Relaxed structures from a DFT study of interstitial Cu at the intrinsic stacking fault on (111) in BN (F-43m)

They can include metastable forms and reference structures, such as a clean host or a free molecule. Learned potentials proposed many of the starting structures, and made any amorphous part.

A guest at one site (B132CuN132, charge +1), relaxed in r2SCAN:
265
Lattice="7.6573 -4.4209 0 0 8.8419 0 0 0 22.9619" pbc="T T T"
B 2.831 -0.277 0.034
Cu 1.876 1.113 0.762
N 0.03 0.011 1.547
N 6.402 -2.209 1.565
N 2.653 -0.279 1.553
N 5.131 -0.004 1.567
N 7.652 0.016 1.561
N 3.841 2.25 1.597
N 6.384 2.215 1.557
N 2.56 4.429 1.557
N 5.127 4.419 1.558
N 1.266 6.59 1.552
N 3.876 6.58 1.565
N 1.258 2.333 1.866
B 3.907 -0.794 2.128
B 6.401 -0.733 2.095
B 5.122 1.474 2.104
B 7.651 1.47 2.087
B 3.854 3.728 2.098
B 6.397 3.685 2.084
B 1.268 3.771 2.139
B 2.571 5.885 2.087
B 5.134 5.876 2.094
B 1.302 8.023 2.091
B 7.649 -2.914 2.175
B 2.586 1.776 2.338
N 1.295 -0.737 3.647
N 6.394 3.689 3.648
N 7.648 -2.952 3.704
N 5.123 -2.947 3.658
N 3.863 -0.743 3.672
N 6.399 -0.732 3.658
N 2.586 1.481 3.745
N 5.119 1.478 3.656
N 1.285 3.74 3.707
N 3.841 3.704 3.661
N 0.007 5.906 3.653
N 2.566 5.905 3.652
B 6.384 -3.686 4.203
B 2.573 -1.47 4.183
B 5.129 -1.476 4.194
B 1.276 0.733 4.204
B 3.866 0.731 4.21
B 6.398 0.743 4.183
B 0.009 2.966 4.208
B 2.563 3.002 4.239
B 5.12 2.956 4.181
B 1.284 5.188 4.206
B 3.842 5.174 4.186
B 0.009 7.374 4.178
N 6.384 -3.684 5.749
N 2.564 -1.466 5.737
N 5.121 -1.471 5.743
N 1.285 0.738 5.746
N 6.393 0.743 5.737
N 5.114 2.954 5.735
N 3.837 5.168 5.74
N 0.009 7.377 5.734
N 3.849 0.738 5.75
N 0.009 2.957 5.75
N 2.564 2.967 5.761
N 1.285 5.18 5.752
B 3.84 -2.203 6.264
B 6.389 -2.207 6.271
B 0.005 0.003 6.268
B 2.564 0.003 6.267
B 5.121 0.003 6.269
B 1.282 2.218 6.272
B 3.843 2.217 6.27
B 6.391 2.217 6.26
B 0.009 4.433 6.269
B 2.561 4.441 6.276
B 5.111 4.427 6.267
B 1.285 6.644 6.267
N 3.835 -2.204 7.816
N 6.387 -2.207 7.819
N 0.005 0.004 7.817
N 2.56 0.005 7.817
N 5.114 0.004 7.818
N 1.282 2.215 7.818
N 3.836 2.216 7.817
N 6.387 2.216 7.813
N 0.006 4.428 7.818
N 2.558 4.431 7.821
N 5.108 4.425 7.817
N 1.282 6.641 7.818
B 5.109 -2.943 8.338
B 1.281 -0.731 8.339
B 3.835 -0.732 8.338
B 6.387 -0.733 8.34
B 0.004 1.477 8.339
B 2.558 1.478 8.338
B 5.112 1.478 8.337
B 1.281 3.691 8.339
B 3.834 3.69 8.34
B 6.385 3.688 8.337
B 0.005 5.901 8.337
B 2.557 5.903 8.34
N 5.106 -2.945 9.89
N 1.278 -0.733 9.891
N 3.831 -0.734 9.89
N 6.383 -0.734 9.891
N 0.002 1.476 9.891
N 2.555 1.477 9.89
N 5.107 1.477 9.889
N 1.278 3.687 9.89
N 3.83 3.687 9.891
N 6.382 3.687 9.89
N 0.002 5.899 9.89
N 2.554 5.899 9.891
B 6.381 -3.682 10.413
B 2.553 -1.47 10.414
B 5.106 -1.471 10.414
B 1.277 0.739 10.414
B 3.83 0.739 10.413
B 6.382 0.739 10.414
B 0.001 2.95 10.414
B 2.553 2.95 10.414
B 5.106 2.95 10.413
B 1.277 5.161 10.414
B 3.829 5.161 10.414
B 0 7.371 10.414
N 5.102 -1.473 11.981
N 7.654 -1.473 11.981
N 1.273 0.737 11.981
N 3.826 0.738 11.981
N 6.378 0.737 11.981
N 2.549 2.948 11.981
N 5.102 2.948 11.981
N 7.654 2.948 11.981
N 1.273 5.158 11.981
N 3.825 5.158 11.981
N 6.378 5.158 11.981
N 2.549 7.369 11.981
B 7.653 -2.947 12.505
B 3.824 -0.737 12.505
B 6.377 -0.737 12.505
B 2.548 1.474 12.505
B 5.101 1.474 12.505
B 7.653 1.474 12.505
B 1.272 3.684 12.505
B 3.825 3.684 12.505
B 6.377 3.684 12.505
B 2.548 5.895 12.505
B 5.101 5.895 12.505
B 1.272 8.105 12.505
N 7.649 -2.949 14.075
N 3.82 -0.738 14.074
N 6.373 -0.738 14.075
N 2.545 1.472 14.075
N 5.097 1.472 14.075
N 7.649 1.471 14.075
N 1.269 3.682 14.075
N 3.821 3.682 14.075
N 6.373 3.682 14.075
N 2.545 5.892 14.075
N 5.097 5.893 14.075
N 1.268 8.102 14.075
B 5.094 -1.475 14.591
B 7.648 -1.476 14.591
B 1.267 0.734 14.592
B 3.82 0.735 14.591
B 6.372 0.735 14.592
B 2.544 2.945 14.591
B 5.097 2.945 14.592
B 7.648 2.944 14.592
B 1.268 5.154 14.591
B 3.82 5.155 14.592
B 6.372 5.155 14.591
B 2.543 7.365 14.592
N 5.089 -1.476 16.15
N 7.644 -1.477 16.151
N 1.264 0.731 16.152
N 3.816 0.733 16.152
N 6.368 0.733 16.154
N 2.542 2.943 16.152
N 5.094 2.943 16.154
N 7.645 2.941 16.153
N 1.264 5.151 16.152
N 3.817 5.153 16.154
N 6.368 5.154 16.151
N 2.54 7.362 16.153
B 6.363 -2.213 16.659
B 2.54 -0.006 16.663
B 5.089 -0.003 16.664
B 7.643 -0.005 16.664
B 1.264 2.206 16.662
B 3.818 2.206 16.664
B 6.368 2.205 16.668
B 2.541 4.415 16.663
B 5.094 4.417 16.665
B 7.643 4.414 16.663
B 1.263 6.622 16.663
B 3.814 6.627 16.665
N 6.354 -2.211 18.218
N 2.538 -0.01 18.228
N 5.085 -0.004 18.232
N 7.639 -0.006 18.23
N 1.26 2.204 18.224
N 3.817 2.205 18.229
N 6.365 2.203 18.238
N 2.539 4.412 18.229
N 5.092 4.416 18.233
N 7.639 4.411 18.225
N 1.26 6.617 18.227
N 3.811 6.624 18.233
B 7.624 -2.949 18.717
B 3.812 -0.746 18.743
B 6.355 -0.738 18.733
B 2.543 1.465 18.731
B 5.089 1.468 18.747
B 7.641 1.465 18.747
B 1.259 3.678 18.732
B 3.819 3.679 18.737
B 6.365 3.676 18.747
B 2.536 5.881 18.741
B 5.085 5.89 18.742
B 1.259 8.086 18.73
N 7.61 -2.944 20.256
N 3.813 -0.752 20.321
N 6.349 -0.735 20.306
N 2.545 1.461 20.297
N 5.088 1.464 20.327
N 7.64 1.464 20.322
N 1.255 3.678 20.301
N 3.821 3.678 20.306
N 6.362 3.675 20.324
N 2.536 5.875 20.312
N 5.08 5.888 20.318
N 1.26 8.078 20.29
B 1.243 0.714 20.73
B 5.088 -1.486 20.838
B 7.607 -1.465 20.77
B 3.819 0.714 20.828
B 6.366 0.735 20.84
B 2.554 2.948 20.782
B 5.089 2.936 20.839
B 7.641 2.936 20.832
B 1.258 5.15 20.833
B 3.812 5.144 20.833
B 6.348 5.152 20.822
B 2.539 7.341 20.812
N 1.064 0.803 22.187
N 5.104 -1.493 22.426
N 7.59 -1.428 22.38
N 3.866 0.688 22.423
N 6.382 0.74 22.422
N 5.082 2.929 22.426
N 7.644 2.945 22.41
N 2.531 2.956 22.353
N 1.261 5.149 22.414
N 3.816 5.126 22.417
N 6.324 5.149 22.41
N 2.556 7.287 22.381
B 1.172 2.281 22.525
B 6.363 -2.226 22.949
B 7.646 0.02 22.946
B 3.82 2.198 22.946
B 6.371 2.206 22.949
B 2.532 4.422 22.94
B 5.083 4.404 22.946
B 7.587 4.426 22.88
B 1.257 6.61 22.945
B 5.15 -0.018 22.958
B 3.858 6.564 22.952

A guest at one site (B132CuN132, charge +1), relaxed in r2SCAN:
265
Lattice="7.6573 -4.4209 0 0 8.8419 0 0 0 22.9619" pbc="T T T"
N 2.597 -0.213 1.307
N 6.404 -2.219 1.546
N 5.11 -0.007 1.531
N 7.65 0.002 1.543
N 6.392 2.204 1.535
N 1.296 2.27 1.544
N 3.893 2.257 1.501
N 2.566 4.433 1.546
N 5.135 4.429 1.537
N 1.266 6.553 1.5
N 3.86 6.59 1.53
N -0.001 8.822 1.473
B 1.263 7.983 1.646
B 3.856 -0.797 2
B 5.126 -2.955 2.066
B 6.386 -0.74 2.069
B 0.011 1.475 2.066
B 5.129 1.471 2.065
B 7.641 1.456 2.067
B 2.649 1.856 2.117
B 1.265 3.735 2.078
B 3.868 3.746 2.073
B 6.386 3.668 2.06
B 2.571 5.889 2.069
Cu 1.924 0.334 2.845
N 5.092 -2.924 3.64
N 3.801 -0.713 3.629
N 6.372 -0.734 3.639
N 5.142 1.488 3.634
N 7.642 1.464 3.643
N 2.739 1.703 3.635
N 1.263 3.712 3.649
N 6.366 3.69 3.639
N 3.846 3.754 3.647
N 2.537 5.915 3.647
N 7.613 -2.953 3.679
N 1.175 8.03 3.948
B 5.092 -1.458 4.167
B 7.644 -1.456 4.186
B 6.384 0.736 4.169
B 3.883 0.803 4.173
B 7.582 2.9 4.221
B 2.558 3.047 4.211
B 5.1 2.971 4.169
B 1.259 5.177 4.177
B 3.826 5.196 4.176
B 6.326 5.161 4.18
B 2.524 7.347 4.258
B 0.993 0.618 4.42
N 5.09 -1.462 5.731
N 7.642 -1.46 5.739
N 6.363 0.74 5.735
N 3.815 0.756 5.729
N 5.085 2.957 5.734
N 1.259 5.174 5.74
N 3.816 5.176 5.74
N 6.354 5.161 5.743
N 2.557 -1.477 5.786
N 1.249 0.766 5.827
N 7.601 2.93 5.789
N 2.537 2.983 5.755
B 3.825 -2.204 6.285
B 6.362 -2.199 6.264
B 2.552 0.004 6.287
B 5.092 0.008 6.261
B 7.639 0.014 6.266
B 1.259 2.248 6.292
B 3.812 2.229 6.266
B 6.347 2.205 6.288
B 2.538 4.446 6.276
B 5.08 4.428 6.268
B 7.601 4.405 6.321
B 1.252 6.633 6.29
N 3.822 -2.205 7.831
N 6.367 -2.203 7.817
N 2.543 0.009 7.829
N 5.089 0.006 7.817
N 7.642 0.01 7.819
N 1.261 2.23 7.833
N 3.812 2.22 7.819
N 6.353 2.21 7.834
N 2.538 4.437 7.826
N 5.087 4.426 7.822
N 7.631 4.424 7.843
N 1.26 6.637 7.833
B 3.82 -0.731 8.35
B 6.367 -0.729 8.342
B 2.54 1.485 8.349
B 5.085 1.478 8.349
B 3.813 3.693 8.346
B 5.093 5.9 8.349
B 7.64 -2.935 8.352
B 7.638 1.479 8.351
B 1.262 3.699 8.351
B 6.356 3.684 8.358
B 2.541 5.903 8.353
B 1.263 8.109 8.354
N 7.645 -2.94 9.899
N 1.265 -0.731 9.9
N 3.819 -0.732 9.899
N 6.369 -0.731 9.895
N 2.541 1.48 9.898
N 5.089 1.477 9.899
N 7.644 1.478 9.9
N 1.264 3.693 9.9
N 3.816 3.689 9.897
N 6.365 3.687 9.903
N 2.542 5.901 9.901
N 5.096 5.899 9.898
B 2.543 -1.469 10.426
B 5.095 -1.469 10.424
B 7.646 -1.467 10.424
B 1.266 0.743 10.424
B 3.818 0.741 10.426
B 6.369 0.741 10.424
B 2.541 2.953 10.424
B 5.091 2.95 10.426
B 7.645 2.951 10.426
B 1.266 5.164 10.426
B 3.819 5.162 10.425
B 6.37 5.162 10.426
N 5.098 -1.471 11.988
N 7.65 -1.47 11.988
N 1.269 0.74 11.988
N 3.821 0.739 11.989
N 6.373 0.739 11.989
N 5.097 2.949 11.99
N 7.65 2.95 11.989
N 2.545 2.95 11.989
N 1.269 5.161 11.99
N 3.822 5.16 11.989
N 6.374 5.16 11.989
N 2.546 7.371 11.989
B 7.651 -2.945 12.515
B 3.823 -0.735 12.516
B 6.375 -0.735 12.515
B 2.546 1.476 12.516
B 5.098 1.475 12.516
B 7.651 1.475 12.516
B 1.27 3.686 12.516
B 3.822 3.686 12.516
B 6.374 3.686 12.516
B 2.546 5.897 12.516
B 5.099 5.897 12.516
B 1.27 8.107 12.516
N 7.655 -2.947 14.082
N 3.826 -0.737 14.082
N 6.378 -0.737 14.082
N 2.55 1.473 14.082
N 5.102 1.473 14.083
N 7.655 1.473 14.082
N 1.273 3.684 14.082
N 3.826 3.684 14.082
N 6.378 3.684 14.082
N 2.55 5.894 14.082
N 5.102 5.894 14.082
N 1.274 8.105 14.082
B 5.103 -1.474 14.602
B 7.655 -1.474 14.602
B 1.275 0.736 14.601
B 3.827 0.736 14.602
B 6.38 0.736 14.602
B 2.551 2.946 14.601
B 5.103 2.947 14.602
B 7.656 2.947 14.601
B 1.274 5.157 14.602
B 3.827 5.157 14.602
B 6.379 5.157 14.602
B 2.551 7.367 14.602
N 5.107 -1.476 16.159
N 1.278 0.734 16.159
N 3.831 0.734 16.159
N 6.383 0.734 16.159
N 0.001 2.944 16.159
N 2.554 2.944 16.158
N 5.107 2.945 16.159
N 1.278 5.154 16.159
N 3.83 5.155 16.159
N 6.382 5.155 16.159
N 0.002 7.366 16.159
N 2.554 7.365 16.159
B 6.383 -2.213 16.674
B 2.555 -0.003 16.673
B 5.108 -0.003 16.673
B 1.279 2.207 16.672
B 3.832 2.207 16.673
B 6.384 2.208 16.673
B 0.003 4.417 16.673
B 2.555 4.416 16.672
B 5.107 4.418 16.673
B 1.279 6.628 16.673
B 3.831 6.628 16.673
B 0.002 8.839 16.673
N 6.386 -2.215 18.237
N 2.559 -0.005 18.235
N 5.113 -0.005 18.235
N 1.282 2.205 18.234
N 3.836 2.205 18.235
N 6.388 2.206 18.234
N 0.006 4.415 18.237
N 2.558 4.412 18.233
N 5.11 4.416 18.236
N 1.282 6.625 18.234
N 3.834 6.625 18.233
N 0.005 8.838 18.234
B 3.838 -0.743 18.745
B 6.388 -0.742 18.75
B 0.005 1.47 18.746
B 2.56 1.469 18.746
B 5.115 1.469 18.746
B 1.282 3.675 18.746
B 3.836 3.677 18.747
B 6.388 3.68 18.745
B 0.007 5.888 18.746
B 2.559 5.883 18.741
B 5.11 5.89 18.747
B 1.282 8.1 18.744
N 3.843 -0.745 20.308
N 6.391 -0.744 20.32
N 0.006 1.47 20.311
N 2.564 1.469 20.311
N 5.121 1.47 20.31
N 1.285 3.672 20.314
N 3.84 3.675 20.316
N 6.391 3.68 20.311
N 0.01 5.884 20.313
N 2.562 5.874 20.3
N 5.112 5.888 20.315
N 1.285 8.097 20.307
B 6.386 -3.687 20.819
B 5.116 -1.481 20.829
B 1.284 0.736 20.813
B 3.85 0.735 20.813
B 6.393 0.73 20.829
B 0.009 2.94 20.83
B 2.564 2.941 20.825
B 5.121 2.943 20.823
B 1.286 5.139 20.816
B 3.839 5.145 20.824
B 2.567 7.343 20.799
B 0.01 7.359 20.814
N 2.569 7.328 22.339
N 6.386 -3.684 22.388
N 5.119 -1.482 22.406
N 1.286 0.739 22.379
N 3.856 0.739 22.372
N 6.394 0.73 22.404
N 0.013 2.94 22.409
N 2.569 2.944 22.403
N 5.126 2.946 22.395
N 1.286 5.132 22.388
N 3.843 5.143 22.401
N 0.012 7.356 22.383
B 2.585 -0.015 22.813
B 7.652 -4.417 22.865
B 6.395 -2.216 22.922
B 5.119 -0.005 22.914
B 1.297 2.216 22.91
B 3.855 2.216 22.894
B 6.393 2.202 22.915
B 0.005 4.412 22.922
B 2.568 4.415 22.92
B 5.12 4.417 22.915
B 1.29 6.587 22.853
B 3.846 6.609 22.904

A guest at one site (B132CuN132, charge +1), relaxed in r2SCAN:
265
Lattice="7.6573 -4.4209 0 0 8.8419 0 0 0 22.9619" pbc="T T T"
B 7.655 -4.417 0.003
B 3.829 -2.203 0.004
B 6.38 -2.207 0.003
B 2.552 0.006 0.005
B 5.106 0.004 0.003
B 1.275 2.214 0.004
B 3.829 2.214 0.004
B 6.382 2.214 0.003
B 0.001 4.425 0.005
B 2.552 4.427 0.005
B 5.104 4.425 0.005
B 1.276 6.639 0.004
N 7.656 -4.419 1.555
N 3.829 -2.207 1.556
N 6.38 -2.208 1.556
N 2.552 0.004 1.557
N 5.105 0.002 1.555
N 1.276 2.213 1.556
N 3.829 2.213 1.556
N 6.382 2.213 1.556
N 0 4.423 1.557
N 2.552 4.424 1.556
N 5.104 4.423 1.557
N 1.276 6.635 1.556
B 5.104 -2.945 2.074
B 1.276 -0.734 2.074
B 3.829 -0.734 2.074
B 6.381 -0.735 2.074
B -0.001 1.475 2.073
B 2.552 1.476 2.074
B 5.105 1.475 2.073
B 1.276 3.686 2.074
B 3.828 3.686 2.074
B 6.381 3.686 2.074
B 0 5.897 2.074
B 2.552 5.897 2.073
N 5.105 -2.947 3.629
N 1.276 -0.737 3.629
N 3.829 -0.737 3.629
N 6.381 -0.737 3.629
N 0 1.474 3.629
N 2.552 1.474 3.629
N 5.105 1.473 3.629
N 1.276 3.684 3.629
N 3.829 3.684 3.629
N 6.381 3.684 3.629
N 0 5.895 3.629
N 2.552 5.895 3.629
B 6.381 -3.685 4.144
B 5.105 -1.474 4.144
B 1.276 0.736 4.144
B 3.829 0.736 4.144
B 6.381 0.736 4.144
B 0 2.947 4.144
B 2.552 2.947 4.144
B 5.105 2.947 4.144
B 1.276 5.157 4.144
B 3.829 5.157 4.144
B 0 7.368 4.144
B 2.552 7.367 4.144
N 5.105 -1.477 5.702
N 1.276 0.734 5.703
N 3.829 0.734 5.703
N 6.381 0.734 5.702
N -0.001 2.945 5.702
N 2.552 2.944 5.703
N 5.105 2.945 5.702
N 1.276 5.155 5.702
N 3.829 5.155 5.702
N 6.381 5.155 5.702
N 0 7.365 5.702
N 2.552 7.365 5.702
B 6.38 -2.213 6.215
B 2.552 -0.004 6.215
B 5.105 -0.004 6.215
B 7.656 -0.003 6.215
B 1.276 2.207 6.215
B 3.829 2.207 6.215
B 6.382 2.208 6.215
B 2.552 4.417 6.215
B 5.106 4.418 6.215
B 1.276 6.627 6.215
B 3.829 6.627 6.215
B 0 8.838 6.215
N 6.38 -2.215 7.777
N 2.553 -0.008 7.776
N 5.105 -0.006 7.777
N 7.655 -0.005 7.777
N 1.275 2.205 7.776
N 3.83 2.205 7.776
N 6.382 2.206 7.777
N 2.553 4.416 7.777
N 5.107 4.416 7.777
N 1.276 6.624 7.777
N 3.829 6.624 7.777
N 0 8.836 7.777
B 7.654 -2.953 8.286
B 3.829 -0.747 8.286
B 6.38 -0.742 8.289
B 2.553 1.466 8.284
B 5.108 1.468 8.286
B 7.657 1.468 8.289
B 1.274 3.68 8.285
B 3.832 3.68 8.285
B 6.383 3.679 8.289
B 2.553 5.888 8.287
B 5.106 5.889 8.289
B 1.276 8.095 8.286
N 7.651 -2.956 9.849
N 3.831 -0.751 9.85
N 2.553 1.463 9.842
N 5.111 1.465 9.849
N 1.272 3.68 9.847
N 3.833 3.68 9.847
N 1.274 8.091 9.85
N 6.38 -0.745 9.857
N 7.656 1.466 9.857
N 6.382 3.676 9.857
N 2.553 5.888 9.854
N 5.106 5.887 9.857
B 1.264 0.72 10.349
B 3.842 0.72 10.349
B 2.553 2.947 10.342
B 5.108 -1.485 10.374
B 7.653 -1.484 10.364
B 6.384 0.727 10.374
B 5.11 2.937 10.363
B 7.655 2.936 10.374
B 6.378 5.147 10.374
B 1.275 5.156 10.366
B 3.83 5.156 10.366
B 2.553 7.359 10.369
N 7.651 -1.485 11.949
N 1.259 0.712 11.912
N 3.847 0.712 11.912
N 2.553 2.947 11.907
N 5.112 2.936 11.949
N 1.273 5.157 11.949
N 3.832 5.157 11.949
N 5.11 -1.488 11.963
N 6.384 0.725 11.964
N 7.653 2.933 11.963
N 6.379 5.146 11.964
N 2.553 7.354 11.957
B 2.553 1.432 12.344
B 1.251 3.692 12.424
B 3.855 3.692 12.424
B 7.651 -2.96 12.466
B 3.835 -0.761 12.466
B 6.381 -0.749 12.49
B 5.112 1.461 12.466
B 7.654 1.465 12.49
B 6.382 3.672 12.49
B 2.553 5.886 12.482
B 5.108 5.886 12.49
B 1.27 8.081 12.466
N 2.557 1.372 13.82
N 1.261 3.703 14.019
N 3.846 3.704 14.02
N 7.644 -2.967 14.066
N 3.847 -0.776 14.062
N 6.394 -0.756 14.085
N 5.119 1.454 14.066
N 6.369 3.665 14.085
N 0 5.881 14.082
N 2.553 5.891 14.077
N 5.106 5.882 14.082
N 1.259 8.065 14.061
B 2.554 3.03 14.191
B 1.186 0.649 14.527
B 3.916 0.653 14.525
B 5.123 -1.499 14.614
B 6.398 0.72 14.614
B 0.01 2.931 14.61
B 5.096 2.931 14.61
B 7.639 2.921 14.614
B 6.364 5.141 14.614
B 1.28 5.17 14.61
B 3.825 5.17 14.611
B 2.553 7.353 14.608
Cu 2.541 1.813 15.48
N 5.119 -1.482 16.184
N 1.232 0.662 16.217
N 3.87 0.668 16.216
N 6.385 0.737 16.183
N 7.642 2.938 16.184
N 0.006 2.959 16.199
N 5.098 2.959 16.198
N 1.271 5.175 16.185
N 3.833 5.175 16.185
N 6.376 5.158 16.183
N 2.553 7.349 16.18
N 2.553 3.089 16.577
B 3.84 -2.208 16.714
B 6.381 -2.214 16.719
B 5.134 -0.016 16.728
B 6.38 2.206 16.719
B 0.002 4.44 16.719
B 5.102 4.439 16.719
B 7.626 4.403 16.729
B 1.264 6.634 16.714
B 2.552 -0.07 16.754
B 2.552 4.515 16.785
B 1.221 2.316 16.881
B 3.883 2.311 16.878
N 3.832 -2.196 18.28
N 6.38 -2.208 18.281
N 2.552 -0.001 18.292
N 5.116 0.001 18.287
N 6.381 2.213 18.281
N 0.003 4.432 18.282
N 5.101 4.431 18.282
N 7.645 4.421 18.288
N 2.552 4.486 18.349
N 1.273 6.646 18.28
N 1.245 2.21 18.365
N 3.86 2.21 18.364
B 7.636 -2.952 18.841
B 5.103 -2.937 18.809
B 3.838 -0.733 18.814
B 6.386 -0.733 18.812
B 2.552 1.473 18.842
B 5.125 1.47 18.841
B 3.831 3.717 18.85
B 6.375 3.687 18.812
B 0.002 5.905 18.809
B 2.552 5.928 18.84
B 1.266 8.109 18.814
B 1.274 3.717 18.851
N 5.103 -2.939 20.365
N 7.645 -2.947 20.382
N 1.273 -0.729 20.367
N 3.832 -0.729 20.367
N 6.385 -0.733 20.366
N 2.552 1.476 20.38
N 5.116 1.474 20.382
N 1.274 3.699 20.385
N 3.831 3.699 20.385
N 6.377 3.688 20.366
N 0.001 5.903 20.365
N 2.552 5.92 20.384
B 6.375 -3.681 20.896
B 2.552 -1.46 20.898
B 5.106 -1.467 20.889
B 7.654 -1.468 20.899
B 1.271 0.74 20.898
B 3.833 0.74 20.898
B 6.387 0.74 20.896
B 2.552 2.957 20.901
B 5.108 2.953 20.899
B 7.655 2.954 20.889
B 1.276 5.173 20.9
B 3.828 5.173 20.9
N 6.377 -3.681 22.446
N 2.552 -1.463 22.447
N 5.105 -1.469 22.442
N 7.656 -1.469 22.447
N 1.274 0.741 22.446
N 3.83 0.741 22.446
N 6.385 0.74 22.446
N 2.552 2.953 22.447
N 5.106 2.952 22.447
N 7.656 2.952 22.442
N 1.276 5.166 22.448
N 3.829 5.166 22.448
